Relaxed point defects in HgCd2Se3 (Cc)

Each is one defect in a periodic cell, named by the atoms that it adds and removes. Nearby atoms may have rearranged, and its site needn't be the most stable one. Unless it was free, the lattice is the bulk crystal's, which may come from another functional.

One Se vacancy (Cd16Hg8Se23, charge +2), relaxed in r2SCAN+rVV10:
47
Lattice="6.2462 -6.4851 -7.0659 6.2462 6.4851 -7.0659 8.7305 -6.4851 7.0616" pbc="T T T"
Cd 15.074 -3.255 -10.559
Hg 11.336 -1.094 -10.588
Se 9.983 -3.236 -9.779
Se 13.816 -1.082 -9.751
Se 9.984 1.07 -9.82
Cd 10.291 -3.74 -7.283
Hg 10.287 1.597 -7.322
Cd 13.787 -1.074 -7.14
Hg 13.736 -5.365 -6.985
Cd 17.474 -3.278 -7.033
Se 8.686 -5.389 -6.153
Se 16.253 -5.43 -6.183
Se 12.522 1.025 -6.15
Se 12.514 -3.157 -6.137
Se 8.696 3.248 -6.137
Hg 12.489 -7.567 -3.639
Cd 16.182 -5.355 -3.55
Cd 4.944 1.035 -3.552
Cd 8.818 -5.401 -3.514
Cd 12.45 -3.284 -3.493
Cd 4.96 -3.19 -3.544
Cd 12.429 1.113 -3.505
Hg 8.679 -1.073 -2.856
Se 15.023 -7.564 -2.721
Se 14.953 -3.234 -2.677
Se 11.28 -9.703 -2.611
Se 11.273 -5.436 -2.626
Se 7.446 -3.328 -2.63
Se 3.733 -1.08 -2.602
Se 11.26 -1.086 -2.646
Se 7.434 1.165 -2.637
Cd 14.368 -7.541 -0.249
Hg 14.925 -11.926 -0.108
Cd 14.972 -3.221 -0.067
Hg 11.161 -5.365 0.047
Cd 7.501 -3.286 0.041
Cd 3.677 -1.068 0.049
Cd 11.286 -1.073 0.011
Se 6.218 -1.102 0.796
Se 13.746 -9.751 0.889
Se 10.002 -7.591 0.857
Se 13.729 -5.34 0.887
Se 9.981 -3.18 0.89
Se 13.758 -1.097 0.884
Hg 9.982 -7.579 3.502
Cd 9.956 -3.284 3.525
Se 8.704 -5.418 4.342

One Se vacancy (Cd16Hg8Se23, charge -2), relaxed in r2SCAN+rVV10:
47
Lattice="6.2462 -6.4851 -7.0659 6.2462 6.4851 -7.0659 8.7305 -6.4851 7.0616" pbc="T T T"
Hg 11.198 -0.936 -10.495
Se 9.998 -3.189 -9.551
Se 13.754 -1.11 -9.649
Se 10.002 1.213 -9.598
Hg 13.838 -5.434 -7.365
Hg 6.195 -5.308 -6.989
Cd 13.649 -0.999 -6.978
Cd 6.476 -0.796 -7.036
Cd 6.318 3.365 -6.977
Cd 10.046 -3.307 -6.881
Hg 8.896 0.525 -6.886
Se 16.317 -5.324 -6.226
Se 12.619 -3.326 -6.186
Se 12.156 1.014 -6.235
Se 8.802 3.274 -6.152
Se 8.735 -5.489 -6.12
Hg 9.074 -1.805 -4.806
Cd 16.321 -5.37 -3.58
Cd 12.439 1.01 -3.612
Cd 16.258 -9.703 -3.502
Hg 12.467 -7.572 -3.537
Cd 5.106 -3.22 -3.473
Cd 12.508 -3.177 -3.509
Cd 8.681 3.176 -3.51
Cd 8.659 -5.364 -3.443
Cd 5.116 1.178 -3.41
Se 7.667 0.815 -2.901
Se 11.235 -5.368 -2.656
Se 11.132 -1.092 -2.714
Se 11.243 -9.754 -2.641
Se 15.027 -7.508 -2.646
Se 15.006 -3.26 -2.596
Se 7.579 -3.123 -2.603
Se 3.808 -1.02 -2.641
Cd 11.176 -1.075 -0.089
Cd 11.364 -9.637 0.004
Hg 11.204 -5.346 0.029
Cd 7.32 -3.398 0.024
Cd 3.801 -1.104 0.021
Se 13.89 -9.463 0.895
Se 9.97 -7.553 0.897
Se 9.892 -3.199 0.91
Se 6.323 -1.056 0.858
Se 13.661 -1.026 0.916
Se 13.712 -5.268 0.963
Hg 9.993 -7.54 3.604
Se 8.696 -5.351 4.426

One Se vacancy (Cd16Hg8Se23, charge -1, atomic moments summing to 0.6 μB), relaxed in r2SCAN+rVV10:
47
Lattice="6.2462 -6.4851 -7.0659 6.2462 6.4851 -7.0659 8.7305 -6.4851 7.0616" pbc="T T T"
Hg 11.182 -1.006 -10.545
Se 13.743 -1.119 -9.694
Se 9.976 1.137 -9.579
Se 9.981 -3.204 -9.514
Hg 13.779 -5.418 -7.304
Cd 13.679 -0.99 -7.031
Cd 6.52 -0.849 -6.972
Cd 6.279 3.348 -6.988
Hg 9.255 0.524 -6.869
Cd 9.98 -3.23 -6.819
Se 12.22 1.062 -6.29
Se 16.284 -5.326 -6.226
Se 12.549 -3.257 -6.191
Se 8.769 3.212 -6.162
Se 8.723 -5.451 -6.131
Hg 8.908 -1.468 -4.709
Cd 12.443 1.023 -3.651
Cd 16.287 -5.374 -3.58
Cd 16.261 -9.71 -3.505
Hg 12.499 -7.58 -3.498
Cd 8.676 -5.386 -3.459
Cd 12.51 -3.178 -3.511
Cd 8.693 3.161 -3.509
Cd 5.08 -3.247 -3.437
Cd 5.085 1.157 -3.374
Se 7.647 0.82 -2.864
Se 11.093 -1.084 -2.789
Se 11.248 -5.372 -2.666
Se 7.603 -3.105 -2.695
Se 11.249 -9.764 -2.648
Se 15.068 -7.519 -2.57
Se 14.996 -3.257 -2.601
Se 3.792 -1.05 -2.615
Cd 11.125 -1.065 -0.132
Hg 14.908 -11.809 0.044
Cd 11.361 -9.652 -0.001
Hg 11.257 -5.393 0.009
Cd 7.403 -3.328 -0.023
Cd 3.779 -1.122 0.045
Se 13.875 -9.504 0.931
Se 9.976 -7.563 0.89
Se 9.942 -3.225 0.897
Se 6.31 -1.067 0.882
Se 13.622 -1.034 0.88
Se 13.772 -5.323 0.988
Hg 9.987 -7.539 3.594
Se 8.683 -5.357 4.408

One Cd vacancy (Cd15Hg8Se24, charge -2), relaxed in r2SCAN+rVV10:
47
Lattice="6.2462 -6.4851 -7.0659 6.2462 6.4851 -7.0659 8.7305 -6.4851 7.0616" pbc="T T T"
Cd 14.966 -3.224 -10.609
Hg 11.065 -0.935 -10.508
Se 10.147 1.415 -9.862
Se 10.015 -3.288 -9.732
Se 13.714 -1.071 -9.738
Hg 9.911 1.046 -7.295
Hg 13.729 -5.421 -7.08
Cd 9.954 -3.248 -7.066
Cd 13.736 -1.051 -7.089
Cd 6.257 3.243 -7.056
Se 8.747 -5.433 -6.194
Se 16.257 -5.379 -6.174
Se 12.477 -3.218 -6.191
Se 8.742 -1.074 -6.179
Se 12.462 1.095 -6.218
Se 8.766 3.256 -6.19
Hg 12.483 -7.571 -3.556
Cd 12.481 1.074 -3.58
Cd 16.363 -5.382 -3.486
Cd 8.68 -5.328 -3.512
Cd 12.494 -3.234 -3.529
Cd 4.93 0.932 -3.48
Hg 8.637 -1.262 -3.441
Se 15.025 -7.536 -2.651
Se 11.219 -5.391 -2.661
Se 7.223 -3.306 -2.744
Se 14.989 -3.249 -2.655
Se 3.938 -1.371 -2.739
Se 11.23 -1.073 -2.656
Se 7.493 1.079 -2.692
Se 11.232 -9.751 -2.636
Cd 7.508 -3.275 -0.148
Cd 3.72 -1.072 -0.148
Cd 11.364 -9.712 0.038
Cd 14.933 -7.671 0.019
Hg 11.231 -5.442 0.044
Cd 11.266 -1.054 0.007
Hg 14.863 -11.712 0.064
Se 6.234 -1.13 0.838
Se 9.97 -7.609 0.915
Se 13.769 -5.421 0.898
Se 9.979 -3.215 0.871
Se 13.757 -1.079 0.89
Se 13.716 -9.669 1.161
Cd 9.982 -3.25 3.537
Hg 10.18 -7.536 3.67
Se 8.73 -5.41 4.414

One interstitial Se atom (Cd16Hg8Se25, charge -2), relaxed in r2SCAN+rVV10:
49
Lattice="6.2462 -6.4851 -7.0659 6.2462 6.4851 -7.0659 8.7305 -6.4851 7.0616" pbc="T T T"
Hg 11.104 -1.139 -10.525
Se 9.822 -3.39 -10.174
Se 13.711 -1.036 -9.747
Se 10.026 1.095 -9.618
Se 12.722 -4.548 -8.765
Cd 10.585 -3.529 -7.527
Hg 6.335 -5.416 -7.097
Cd 6.569 -1.088 -7.112
Cd 13.68 -1.097 -7.076
Cd 6.504 3.254 -6.957
Hg 9.799 1.015 -6.821
Hg 14.035 -5.231 -6.672
Se 9.109 -1.56 -6.574
Se 8.883 -5.296 -6.332
Se 12.474 1.093 -6.196
Se 8.997 3.523 -6.206
Se 16.515 -5.372 -6.016
Se 12.633 -3.061 -5.707
Se 7.842 0.833 -4.571
Cd 5.195 0.988 -3.852
Cd 8.726 -5.459 -3.704
Hg 8.733 -1.352 -3.661
Hg 12.272 -7.661 -3.571
Cd 4.932 -3.294 -3.616
Cd 12.416 1.038 -3.571
Cd 16.26 -5.448 -3.378
Cd 8.485 3.065 -3.341
Cd 12.54 -3.127 -3.143
Se 11.186 -5.375 -2.754
Se 3.813 -1.037 -2.849
Se 14.858 -7.566 -2.696
Se 7.428 -3.376 -2.689
Se 11.086 -9.831 -2.629
Se 15.1 -3.234 -2.542
Se 11.145 -1.012 -2.503
Cd 3.916 -0.909 -0.218
Hg 11.228 -5.42 -0.093
Cd 11.353 -9.668 -0.014
Cd 7.4 -3.228 -0.038
Cd 11.315 -1.125 0.116
Se 13.767 -5.429 0.534
Se 9.914 -3.25 0.747
Se 13.852 -9.661 0.812
Se 9.984 -7.577 0.808
Se 13.84 -1.099 0.873
Se 6.342 -1.014 0.88
Cd 9.792 -3.193 3.388
Hg 9.973 -7.56 3.474
Se 8.675 -5.399 4.346

One interstitial Hg atom (Cd16Hg9Se24, charge +2), relaxed in r2SCAN+rVV10:
49
Lattice="6.2462 -6.4851 -7.0659 6.2462 6.4851 -7.0659 8.7305 -6.4851 7.0616" pbc="T T T"
Hg 12.502 -1.103 -11.464
Hg 10.086 -1.09 -9.739
Se 9.899 -3.566 -9.639
Se 14.106 -1.105 -9.588
Se 9.885 1.368 -9.593
Hg 13.737 -5.441 -7.065
Cd 9.937 -3.382 -6.942
Cd 13.625 -1.101 -6.92
Hg 9.886 1.146 -6.802
Se 8.687 -5.533 -6.16
Se 16.258 -5.375 -6.224
Se 12.448 -3.294 -6.21
Se 8.752 -1.149 -6.208
Se 12.459 1.1 -6.209
Se 8.671 3.362 -6.146
Cd 5.201 0.99 -3.668
Hg 12.6 -7.595 -3.603
Cd 16.149 -5.365 -3.615
Cd 5.193 -3.231 -3.641
Cd 12.532 -3.195 -3.575
Cd 12.519 0.994 -3.574
Cd 8.985 -5.365 -3.541
Hg 8.772 -1.113 -3.525
Cd 8.983 3.144 -3.522
Se 15.024 -3.189 -2.768
Se 11.432 -9.775 -2.674
Se 15.114 -7.592 -2.691
Se 11.439 -5.408 -2.698
Se 7.6 -3.328 -2.667
Se 3.913 -1.108 -2.696
Se 7.601 1.099 -2.668
Se 11.275 -1.105 -2.634
Hg 14.986 -11.754 -0.208
Cd 14.989 -3.334 -0.177
Cd 11.246 -9.728 -0.058
Cd 14.999 -7.569 -0.056
Hg 11.231 -5.473 -0.064
Cd 3.803 -1.09 -0.057
Cd 7.517 -3.283 -0.036
Cd 11.041 -1.105 -0.014
Se 13.7 -1.096 0.566
Se 13.737 -9.706 0.822
Se 9.951 -7.609 0.778
Se 13.76 -5.42 0.8
Se 9.998 -3.312 0.842
Se 6.277 -1.139 0.818
Hg 10.197 -7.615 3.414
Cd 9.886 -3.337 3.45
Se 8.782 -5.532 4.272

Hg in place of one Se atom (Cd16Hg9Se23, charge -2), relaxed in r2SCAN+rVV10:
48
Lattice="6.2462 -6.4851 -7.0659 6.2462 6.4851 -7.0659 8.7305 -6.4851 7.0616" pbc="T T T"
Cd 14.906 -3.258 -10.557
Hg 11.281 -0.833 -10.375
Se 10.127 -3.241 -9.736
Se 13.837 -1.029 -9.614
Se 10.024 1.207 -9.395
Hg 13.763 -5.348 -7.229
Cd 10.294 -3.838 -7.171
Hg 6.235 -5.223 -6.993
Cd 13.607 -0.89 -6.979
Cd 6.26 3.414 -6.982
Hg 8.464 0.566 -6.698
Hg 8.193 -2.349 -6.299
Se 8.78 -5.753 -6.159
Se 12.196 1.146 -6.225
Se 16.253 -5.321 -6.14
Se 12.582 -3.211 -6.101
Se 8.739 3.248 -6.129
Se 20.02 -7.431 -6.004
Hg 9.705 -0.771 -4.418
Hg 12.283 -7.589 -3.684
Cd 5.156 1.085 -3.592
Cd 12.622 1.112 -3.645
Cd 16.332 -9.647 -3.488
Cd 16.418 -5.368 -3.499
Cd 8.686 -5.28 -3.517
Cd 5.118 -3.329 -3.487
Cd 12.554 -3.233 -3.429
Se 14.907 -7.493 -2.903
Se 7.631 -3.016 -2.765
Se 7.638 0.915 -2.76
Se 11.222 -9.777 -2.664
Se 11.219 -5.375 -2.66
Se 3.843 -1.071 -2.747
Se 15.069 -3.265 -2.577
Se 11.631 -1.019 -2.404
Cd 14.815 -7.282 -0.297
Cd 7.391 -3.396 -0.158
Cd 3.851 -1.304 -0.129
Cd 11.2 -9.67 -0.029
Hg 11.036 -5.329 0.036
Cd 11.276 -1.028 0.175
Se 13.582 -5.226 0.838
Se 6.314 -1.095 0.758
Se 13.674 -9.521 0.886
Se 9.895 -7.555 0.908
Se 9.865 -3.145 0.916
Hg 10.005 -7.544 3.609
Se 8.832 -5.301 4.446

Hg in place of one Se atom (Cd16Hg9Se23, charge -1, atomic moments summing to 0.6 μB), relaxed in r2SCAN+rVV10:
48
Lattice="6.2462 -6.4851 -7.0659 6.2462 6.4851 -7.0659 8.7305 -6.4851 7.0616" pbc="T T T"
Cd 14.977 -3.123 -10.649
Hg 11.232 -0.819 -10.507
Se 10.07 -3.206 -9.817
Se 13.78 -0.99 -9.681
Se 9.999 1.187 -9.431
Cd 10.257 -3.784 -7.291
Hg 13.782 -5.355 -7.022
Cd 13.658 -0.884 -7.032
Cd 6.327 3.393 -7.027
Hg 8.744 0.453 -6.527
Se 12.17 1.094 -6.252
Se 8.79 -5.712 -6.202
Se 16.318 -5.314 -6.183
Se 12.524 -3.156 -6.164
Se 8.804 3.205 -6.199
Hg 8.267 -2.484 -5.913
Hg 9.01 -0.738 -3.76
Cd 12.57 1.134 -3.678
Cd 16.281 -9.687 -3.568
Hg 12.422 -7.56 -3.609
Cd 5.058 1.092 -3.617
Cd 8.725 -5.301 -3.546
Cd 16.398 -5.321 -3.536
Cd 5.06 -3.334 -3.507
Cd 12.515 -3.207 -3.505
Se 15.01 -7.491 -2.828
Se 11.248 -9.738 -2.678
Se 11.247 -5.362 -2.689
Se 7.568 -3.108 -2.67
Se 3.843 -1.077 -2.738
Se 15.015 -3.235 -2.632
Se 11.426 -1.003 -2.585
Se 7.501 1.214 -2.621
Cd 15.02 -7.359 -0.221
Cd 3.867 -1.276 -0.101
Hg 14.964 -11.776 0.007
Cd 11.262 -9.639 -0.045
Hg 11.19 -5.37 0
Cd 7.41 -3.416 -0.035
Cd 11.242 -1.043 0.041
Se 13.734 -5.294 0.805
Se 9.938 -3.197 0.848
Se 6.342 -1.11 0.804
Se 13.765 -9.545 0.861
Se 9.945 -7.543 0.869
Se 13.738 -0.998 0.932
Hg 10.02 -7.546 3.566
Se 8.785 -5.331 4.395

Cd in place of one Se atom (Cd17Hg8Se23, charge +4), relaxed in r2SCAN+rVV10:
48
Lattice="6.2462 -6.4851 -7.0659 6.2462 6.4851 -7.0659 8.7305 -6.4851 7.0616" pbc="T T T"
Hg 11.341 -1.167 -10.669
Cd 15.087 -3.241 -10.526
Se 10.01 1.025 -9.915
Se 9.964 -3.242 -9.821
Se 13.791 -1.078 -9.804
Hg 10.038 1.689 -7.484
Cd 10.254 -3.835 -7.362
Cd 13.853 -1.038 -7.229
Hg 13.781 -5.703 -7.081
Se 8.61 -5.368 -6.172
Se 16.187 -5.337 -6.189
Se 12.49 -3.191 -6.161
Se 12.386 1.056 -6.204
Se 8.627 3.259 -6.091
Cd 11.249 -1.091 -5.228
Cd 8.809 -5.417 -3.566
Cd 4.954 -3.2 -3.558
Cd 4.9 1.028 -3.574
Hg 12.584 -7.519 -3.5
Cd 16.186 -5.342 -3.547
Cd 12.537 -3.381 -3.372
Cd 12.536 1.231 -3.423
Hg 8.528 -1.084 -2.856
Se 15.091 -7.565 -2.705
Se 15.006 -3.213 -2.656
Se 11.278 -9.659 -2.615
Se 11.224 -5.444 -2.614
Se 7.426 -3.377 -2.621
Se 3.76 -1.097 -2.591
Se 11.209 -1.065 -2.619
Se 7.397 1.202 -2.642
Cd 14.407 -7.538 -0.242
Hg 14.846 -11.872 -0.119
Cd 14.916 -3.219 -0.055
Cd 11.234 -9.707 0.007
Hg 11.197 -5.377 0.046
Cd 7.444 -3.133 0.01
Cd 3.544 -1.058 0.028
Cd 11.169 -1.065 0.279
Se 13.695 -1.077 0.818
Se 13.72 -9.726 0.889
Se 9.985 -7.569 0.857
Se 13.723 -5.349 0.882
Se 9.894 -3.242 0.877
Se 6.057 -1.117 0.916
Hg 10.054 -7.601 3.476
Cd 9.935 -3.309 3.515
Se 8.759 -5.465 4.346

Cd in place of one Se atom (Cd17Hg8Se23, charge -2), loosely relaxed in r2SCAN+rVV10:
48
Lattice="6.2462 -6.4851 -7.0659 6.2462 6.4851 -7.0659 8.7305 -6.4851 7.0616" pbc="T T T"
Hg 11.239 -0.974 -10.476
Se 13.784 -1.159 -9.651
Se 10.033 -3.226 -9.602
Se 9.922 1.08 -9.534
Hg 13.693 -5.335 -7.396
Cd 17.433 -3.244 -7.128
Hg 6.315 -5.319 -6.956
Cd 13.709 -0.946 -6.996
Hg 8.477 0.555 -7.027
Cd 6.249 3.259 -6.979
Cd 9.999 -3.19 -6.94
Se 16.173 -5.359 -6.205
Se 12.57 -3.233 -6.186
Se 8.762 3.225 -6.198
Se 8.843 -5.496 -6.14
Hg 10.36 -0.516 -5.255
Cd 8.063 -2.195 -5.219
Hg 12.33 -7.555 -3.599
Cd 16.246 -5.434 -3.567
Cd 12.662 1.117 -3.572
Cd 8.644 3.101 -3.569
Cd 16.292 -9.643 -3.515
Cd 8.658 -5.435 -3.483
Cd 12.505 -3.167 -3.493
Cd 5.087 1.126 -3.482
Cd 4.946 -3.331 -3.432
Se 7.625 0.773 -2.902
Se 11.195 -9.779 -2.701
Se 14.877 -7.558 -2.717
Se 11.197 -5.331 -2.661
Se 7.506 -3.164 -2.747
Se 3.797 -1.063 -2.665
Se 15.002 -3.291 -2.598
Se 11.364 -0.992 -2.581
Cd 7.577 -3.125 -0.061
Cd 14.97 -7.532 -0.043
Hg 11.13 -5.338 0.034
Cd 3.759 -1.175 -0.015
Cd 11.331 -0.94 0.027
Se 6.312 -5.223 0.835
Se 6.271 -1.006 0.807
Se 13.641 -9.682 0.913
Se 9.984 -7.576 0.897
Se 13.625 -5.363 0.913
Se 10.037 -3.083 0.901
Se 13.791 -1.033 0.967
Hg 9.985 -7.587 3.591
Se 8.866 -5.33 4.472

Cd in place of one Se atom (Cd17Hg8Se23, charge -4), relaxed in r2SCAN+rVV10:
48
Lattice="6.2462 -6.4851 -7.0659 6.2462 6.4851 -7.0659 8.7305 -6.4851 7.0616" pbc="T T T"
Hg 11.249 -1.081 -10.487
Se 10.183 1.195 -9.75
Se 13.844 -1.148 -9.674
Se 10.112 -3.303 -9.604
Cd 6.515 -1.228 -7.169
Hg 8.897 0.352 -7.242
Hg 13.631 -5.131 -7.073
Cd 17.415 -3.307 -7.095
Cd 9.149 -2.603 -6.985
Cd 13.678 -1.089 -6.994
Cd 6.358 3.148 -7.012
Hg 6.323 -5.439 -6.891
Se 8.871 3.101 -6.261
Se 8.861 -5.241 -6.183
Se 16.211 -5.425 -6.127
Se 12.226 -3.133 -6.128
Se 12.492 1.087 -6.092
Cd 10.432 -0.775 -5.115
Hg 7.673 -1.153 -4.579
Hg 12.408 -7.573 -3.653
Cd 5.208 -3.181 -3.604
Cd 5.162 1.098 -3.555
Cd 8.716 3.146 -3.636
Cd 16.399 -9.672 -3.504
Cd 16.417 -5.461 -3.48
Cd 8.705 -5.416 -3.541
Cd 12.587 -3.222 -3.503
Cd 12.736 1.112 -3.458
Se 14.945 -7.574 -2.797
Se 11.249 -9.78 -2.679
Se 11.251 -5.372 -2.675
Se 15.092 -3.306 -2.635
Se 3.873 -1.067 -2.627
Se 7.632 0.998 -2.592
Se 7.621 -3.278 -2.518
Se 11.45 -1.031 -2.534
Hg 11.277 -5.339 0.016
Cd 7.451 -3.256 0.081
Cd 3.633 -1.072 0.082
Cd 11.294 -1.034 0.091
Se 13.655 -9.739 0.785
Se 9.984 -7.586 0.841
Se 13.776 -5.513 0.819
Se 6.219 -1.028 0.779
Se 9.991 -3.184 0.914
Se 13.817 -1.179 0.918
Hg 10.103 -7.596 3.517
Se 8.957 -5.372 4.491

Cd in place of one Se atom (Cd17Hg8Se23, charge -1, atomic moments summing to 0.6 μB), relaxed in r2SCAN+rVV10:
48
Lattice="6.2462 -6.4851 -7.0659 6.2462 6.4851 -7.0659 8.7305 -6.4851 7.0616" pbc="T T T"
Hg 11.064 -0.982 -10.551
Se 13.657 -1.133 -9.694
Se 9.944 -3.217 -9.553
Se 9.914 1.126 -9.514
Hg 13.926 -5.582 -7.319
Hg 6.232 -5.368 -7.02
Cd 13.845 -1.175 -7.049
Hg 8.411 0.727 -6.96
Cd 6.245 3.312 -6.99
Cd 10.045 -3.302 -6.876
Cd 6.289 -0.989 -6.859
Se 16.341 -5.416 -6.206
Se 12.681 -3.44 -6.231
Se 8.77 3.355 -6.207
Se 8.747 -5.41 -6.107
Hg 10.714 -0.728 -6.142
Cd 8.44 -1.273 -4.417
Cd 16.239 -5.427 -3.551
Cd 12.461 -3.208 -3.568
Cd 8.66 3.227 -3.586
Cd 16.203 -9.685 -3.479
Hg 12.481 -7.589 -3.48
Cd 4.938 -3.304 -3.454
Cd 12.48 1.012 -3.514
Cd 4.981 1.167 -3.49
Cd 8.667 -5.462 -3.449
Se 7.564 0.897 -2.911
Se 7.499 -3.193 -2.758
Se 11.034 -1.106 -2.808
Se 11.188 -9.782 -2.696
Se 11.201 -5.381 -2.672
Se 3.768 -1.045 -2.668
Se 14.935 -3.292 -2.61
Se 14.966 -7.545 -2.539
Cd 11.232 -1.094 -0.169
Cd 11.3 -9.731 -0.058
Cd 7.481 -3.156 -0.115
Hg 11.1 -5.315 0.002
Cd 3.78 -1.016 -0.034
Se 13.754 -9.657 0.932
Se 10.073 -7.606 0.896
Se 6.481 -5.396 0.897
Se 13.594 -5.289 0.921
Se 9.932 -3.123 0.923
Se 6.263 -1.056 0.881
Se 13.664 -1.047 0.896
Hg 9.943 -7.607 3.586
Se 8.732 -5.387 4.439

One interstitial Cd atom (Cd33Hg16Se48, charge +2), relaxed in r2SCAN+rVV10:
97
Lattice="7.4884 -12.9701 -0.0022 7.4884 12.9701 -0.0022 -5.0041 0 14.1297" pbc="T T T"
Cd 11.268 -1.098 -0.002
Cd 7.496 9.701 -0.002
Se 6.242 -9.689 0.922
Se 9.964 -7.53 0.876
Se 6.217 -5.421 0.911
Se 2.48 -3.285 0.893
Se 9.977 -3.206 0.902
Se 6.263 -1.12 0.877
Se 13.74 -1.13 0.919
Se 2.487 1.066 0.874
Se 10.075 1.081 0.913
Se 6.257 3.219 0.877
Se 9.969 5.36 0.888
Se 6.223 7.572 0.919
Cd 5.017 1.028 1.809
Cd 6.243 -5.43 3.543
Cd 10 -3.268 3.535
Cd 2.437 -3.239 3.517
Cd 9.96 1.133 3.543
Hg 2.478 5.445 3.524
Hg 10.024 5.451 3.547
Cd 6.233 -9.739 3.565
Cd 2.377 1.096 3.599
Cd 6.277 3.349 3.611
Cd 6.237 7.584 3.556
Hg 6.202 11.909 3.594
Hg 6.329 -1.252 3.763
Se 5.016 -7.574 4.443
Se 8.713 -5.371 4.43
Se 4.916 -3.32 4.431
Se 1.233 -1.093 4.439
Se 8.821 -1.071 4.436
Se 12.445 1.107 4.423
Se 1.226 3.274 4.435
Se 8.748 3.27 4.433
Se 4.969 5.446 4.436
Se 8.719 7.58 4.421
Se 4.978 9.715 4.439
Se 4.979 1.097 4.471
Hg 4.981 -11.864 7.089
Cd 4.968 -7.566 7.079
Hg 1.266 -5.393 7.082
Hg 8.761 -5.407 7.093
Cd 5.014 -3.28 7.065
Cd 1.202 -1.073 7.073
Cd 8.737 -1.115 7.074
Cd 1.223 3.232 7.068
Cd 8.74 3.281 7.064
Cd 5.002 5.438 7.063
Cd 4.985 9.724 7.075
Hg 4.977 1.086 7.441
Se 7.472 -7.577 7.919
Se -0.018 -3.231 7.948
Se 3.71 -1.14 7.911
Se 11.225 -1.087 7.926
Se 7.539 1.083 7.923
Se 3.712 3.307 7.948
Se 7.477 5.405 7.944
Se 3.721 -9.705 7.972
Se 3.756 -5.407 7.976
Se 7.477 -3.233 7.964
Se 0 1.085 7.961
Se 3.759 7.571 7.984
Cd 3.744 -9.692 10.604
Cd 3.699 -5.4 10.605
Cd -0.019 -3.263 10.571
Cd 7.46 -3.22 10.6
Hg 3.802 -1.145 10.57
Cd -0.059 1.088 10.595
Cd 7.549 1.088 10.559
Cd 3.759 3.259 10.588
Hg -0.016 5.445 10.556
Hg 7.474 5.375 10.597
Cd 3.705 7.528 10.615
Hg 3.742 11.779 10.569
Se 2.478 1.068 11.341
Se -1.244 -1.096 11.449
Se 10.038 1.065 11.424
Se 6.211 7.562 11.447
Se 2.484 -7.564 11.5
Se 6.202 -5.376 11.451
Se 2.458 -3.246 11.487
Se 6.274 -1.043 11.493
Se 6.235 3.191 11.479
Se -1.258 3.253 11.462
Se 2.474 5.371 11.504
Se 2.45 9.676 11.5
Hg 2.733 0.997 13.91
Hg 2.156 -11.896 13.994
Cd -1.303 -1.201 14.048
Cd 2.477 -7.55 14.125
Hg -1.273 -5.458 14.081
Hg 6.226 -5.367 14.087
Cd 2.54 -3.379 14.096
Cd -1.309 3.334 14.067
Cd 6.259 3.257 14.105
Cd 2.513 5.508 14.115

One Hg vacancy (Cd32Hg15Se48, charge -2), relaxed in r2SCAN+rVV10:
95
Lattice="7.4884 -12.9701 -0.0022 7.4884 12.9701 -0.0022 -5.0041 0 14.1297" pbc="T T T"
Cd 7.395 -7.71 0.045
Hg 3.727 -5.362 0.027
Hg 11.22 -5.425 0.023
Cd 7.495 -3.242 -0.003
Cd 11.387 -1.069 0.028
Cd 3.65 -0.922 0.021
Hg 7.522 1.084 0.027
Cd 3.666 3.085 0.045
Cd 7.481 5.416 -0.003
Cd 7.416 9.871 0.011
Cd 11.402 3.238 0.051
Se 13.89 -0.799 0.686
Se 6.388 -9.981 0.769
Se 9.962 -7.61 0.825
Se 6.189 -1.091 0.839
Se 2.184 1.083 0.751
Se 9.995 5.365 0.842
Se 6.272 -5.433 0.867
Se 2.47 -3.185 0.858
Se 9.999 -3.188 0.866
Se 10.032 1.083 0.866
Se 6.197 3.262 0.864
Se 6.274 7.613 0.868
Hg 6.216 11.853 3.232
Cd 6.234 -9.743 3.344
Cd 2.469 1.059 3.322
Cd 6.218 -5.425 3.506
Cd 2.472 -3.195 3.495
Cd 9.992 -3.235 3.509
Hg 6.227 -1.065 3.501
Cd 10.008 1.078 3.501
Cd 6.233 3.235 3.504
Hg 2.458 5.34 3.479
Hg 9.993 5.397 3.504
Cd 6.214 7.579 3.509
Se 12.503 1.07 4.349
Se 5.018 -7.61 4.408
Se 8.729 -5.4 4.369
Se 4.971 -3.264 4.401
Se 1.214 -1.054 4.371
Se 8.741 -1.074 4.412
Se 4.933 1.098 4.37
Se 1.214 3.18 4.388
Se 8.72 3.216 4.412
Se 4.99 5.406 4.398
Se 8.726 7.584 4.373
Se 4.994 9.752 4.409
Hg 4.966 -11.894 6.987
Hg 1.232 -5.406 7.042
Hg 8.72 -5.387 7.037
Cd 4.986 -3.241 7.046
Cd 1.226 -1.055 6.997
Hg 5.003 1.085 7.04
Cd 1.239 3.23 7.021
Cd 4.987 5.409 7.043
Cd 4.973 -7.599 7.055
Cd 8.74 -1.06 7.056
Cd 8.742 3.23 7.056
Cd 4.986 9.761 7.058
Se 7.477 -7.58 7.928
Se 3.754 -5.415 7.943
Se -0.006 -3.214 7.948
Se 3.718 -1.089 7.924
Se -0.012 1.086 7.949
Se 3.727 3.262 7.949
Se 7.476 5.383 7.944
Se 3.754 7.578 7.939
Se 3.723 -9.737 7.997
Se 7.471 -3.209 7.955
Se 11.215 -1.075 7.983
Se 7.503 1.085 7.989
Cd 3.73 -5.429 10.6
Cd -0.027 -3.217 10.606
Cd 7.515 -3.212 10.62
Hg 3.775 -1.067 10.61
Cd -0.053 1.061 10.601
Cd 3.752 3.238 10.606
Hg -0.04 5.364 10.618
Hg 7.504 5.354 10.643
Cd 3.73 7.598 10.597
Cd 3.651 -9.871 10.658
Cd 7.644 1.095 10.651
Hg 3.605 12.139 10.668
Se 2.528 -7.593 11.504
Se 6.233 -5.378 11.465
Se 2.481 -3.257 11.475
Se -1.294 -1.086 11.488
Se 6.273 -1.047 11.489
Se 2.459 1.096 11.471
Se -1.303 3.21 11.503
Se 6.227 3.191 11.509
Se 2.5 5.413 11.475
Se 6.234 7.565 11.465
Se 2.515 9.76 11.476
Se 9.944 1.132 11.865
